Relaxed surfaces of In2GeSe (I-42d)

Miller indices refer to the conventional cell with roughly a = 6.2 Å, c = 12.7 Å. A slab's termination, or an adsorbate's site, needn't be the most stable one. Unless it was free, the lattice is the bulk crystal's, which may come from another functional.

A (001) slab with In4Se2 beyond the crystal's formula (3 Ge, 10 In and 5 Se atoms), relaxed in r2SCAN+rVV10:
18
Lattice="6.1215 0 0 0 6.1215 0 0 0 29.9129" pbc="T T F"
Se 2.741 3.577 8.619
In 0.85 5.422 9.036
In 1.641 1.698 10.193
In 4.628 4.459 10.22
Ge 0.065 3.033 11.816
Se 3.287 0.06 11.866
In 1.689 4.442 13.312
In 4.786 1.646 13.5
Ge 3.163 3.048 14.958
Se 0.237 6.119 14.96
In 4.607 4.646 16.408
In 1.809 1.555 16.616
Se 0.045 3.131 18.056
Ge 3.252 6.071 18.101
In 1.775 4.52 19.655
In 4.524 1.527 19.771
In 0.815 0.732 20.88
Se 2.633 2.649 21.298

A (001) slab with In6Se2 beyond the crystal's formula (2 Ge, 10 In and 4 Se atoms), relaxed in r2SCAN+rVV10:
16
Lattice="6.1215 0 0 0 6.1215 0 0 0 26.7983" pbc="T T F"
In 1.08 1.985 8.343
In 5.042 4.137 8.343
Se 3.061 0 8.943
In 4.771 1.655 10.228
In 1.35 4.467 10.228
Ge 3.061 3.061 11.726
Se 0 0 11.968
In 1.768 1.53 13.399
In 4.354 4.591 13.399
Se 0 3.061 14.83
Ge 3.061 0 15.072
In 4.771 1.406 16.57
In 1.35 4.715 16.57
Se 3.061 3.061 17.856
In 1.08 1.076 18.455
In 5.042 5.045 18.455

A (001) slab with In10Se6 beyond the crystal's formula (4 Ge, 18 In and 10 Se atoms), relaxed in r2SCAN+rVV10:
32
Lattice="6.1215 0 0 0 12.2431 0 0 0 29.9129" pbc="T T F"
Se 0.272 9.391 7.668
In 4.523 9.004 9.338
In 1.649 9.61 9.816
Se 2.649 5.77 10.322
Se 3.04 11.901 10.252
In 0.828 3.831 10.631
In 1.682 1.392 11.697
In 4.57 4.77 11.798
In 4.826 10.549 11.825
In 1.441 7.712 11.881
Ge 0.055 0.037 13.252
Ge 6.104 6.193 13.428
Se 3.244 3.016 13.451
Se 3.231 9.059 13.491
In 1.655 10.874 14.73
In 1.673 4.785 14.884
In 4.733 1.337 15.029
In 4.715 7.491 15.183
Se 0.171 9.305 16.422
Se 0.184 3.106 16.462
Ge 3.044 12.172 16.485
Ge 3.116 6.085 16.661
In 4.502 10.652 18.032
In 1.509 1.351 18.115
In 1.765 7.816 18.087
In 4.742 4.729 18.216
In 3.889 2.291 19.282
Se 5.71 0.351 19.591
Se 6.101 6.463 19.661
In 4.71 8.755 20.097
In 1.463 9.36 20.575
Se 3.333 8.973 22.245

A (001) slab (4 Ge, 8 In and 4 Se atoms), relaxed in r2SCAN+rVV10:
16
Lattice="6.1215 0 0 0 6.1215 0 0 0 26.7983" pbc="T T F"
Ge 0.358 2.731 8.404
In 4.663 4.519 8.423
Se 2.926 0.19 8.86
In 4.723 1.77 10.274
In 1.415 4.441 10.268
Ge 3.074 3.11 11.782
Se 6.12 0.032 11.88
In 1.741 1.573 13.381
In 4.38 4.634 13.418
Se 0.002 3.093 14.918
Ge 3.048 0.049 15.016
In 4.706 1.38 16.531
In 1.399 4.831 16.524
Se 3.196 3.251 17.938
In 1.459 1.458 18.376
Ge 5.764 5.792 18.394

A (001) slab with GeSe3 beyond the crystal's formula (8 Ge, 14 In and 10 Se atoms), relaxed in r2SCAN+rVV10:
32
Lattice="6.1215 0 0 0 12.2431 0 0 0 29.9129" pbc="T T F"
Se 4.212 11.651 8.897
In 2.218 0.953 9.55
Ge 0.449 6.79 10.222
Se 3.231 3.278 10.346
Ge 5.947 0.101 10.376
Se 2.22 8.483 10.446
In 1.475 4.765 11.718
In 4.48 7.444 11.779
In 1.245 10.578 11.794
In 4.557 1.619 12.001
Ge 2.826 0.025 13.193
Ge 2.95 6.099 13.436
Se 6.062 3.206 13.492
Se 5.846 9.167 13.508
In 4.188 10.799 14.867
In 1.593 1.53 14.956
In 4.188 4.504 15.046
In 1.495 7.652 14.956
Se 5.846 6.137 16.405
Se 6.062 12.097 16.421
Ge 2.95 9.204 16.477
Ge 2.826 3.036 16.72
In 4.557 1.441 17.912
In 1.245 4.726 18.119
In 4.48 7.859 18.134
In 1.475 10.539 18.195
Ge 5.947 2.959 19.537
Se 2.22 6.821 19.467
Se 3.231 12.025 19.567
Ge 0.449 8.514 19.691
In 2.218 2.108 20.363
Se 4.212 3.653 21.016

A (001) slab with GeSe3 beyond the crystal's formula (8 Ge, 14 In and 10 Se atoms, net moment 2 μB), relaxed in r2SCAN+rVV10:
32
Lattice="6.1215 0 0 0 12.2431 0 0 0 29.9129" pbc="T T F"
Se 4.197 11.63 8.905
In 2.208 0.956 9.521
Se 3.229 3.273 10.33
Ge 0.425 6.772 10.321
Ge 5.943 0.105 10.362
Se 2.201 8.496 10.391
In 1.519 4.755 11.763
In 4.407 7.492 11.789
In 1.252 10.585 11.772
In 4.554 1.621 11.989
Ge 2.835 0.018 13.189
Se 6.065 3.2 13.483
Ge 2.969 6.092 13.463
Se 5.866 9.167 13.488
In 4.218 10.8 14.853
In 1.613 1.53 14.956
In 1.503 7.652 14.956
In 4.218 4.504 15.06
Se 5.866 6.137 16.425
Se 6.065 12.104 16.43
Ge 2.969 9.212 16.45
Ge 2.835 3.043 16.724
In 4.554 1.44 17.924
In 1.252 4.718 18.141
In 4.407 7.812 18.124
In 1.519 10.549 18.15
Se 2.201 6.808 19.522
Ge 5.943 2.956 19.551
Ge 0.425 8.532 19.592
Se 3.229 12.031 19.583
In 2.208 2.104 20.392
Se 4.197 3.674 21.008
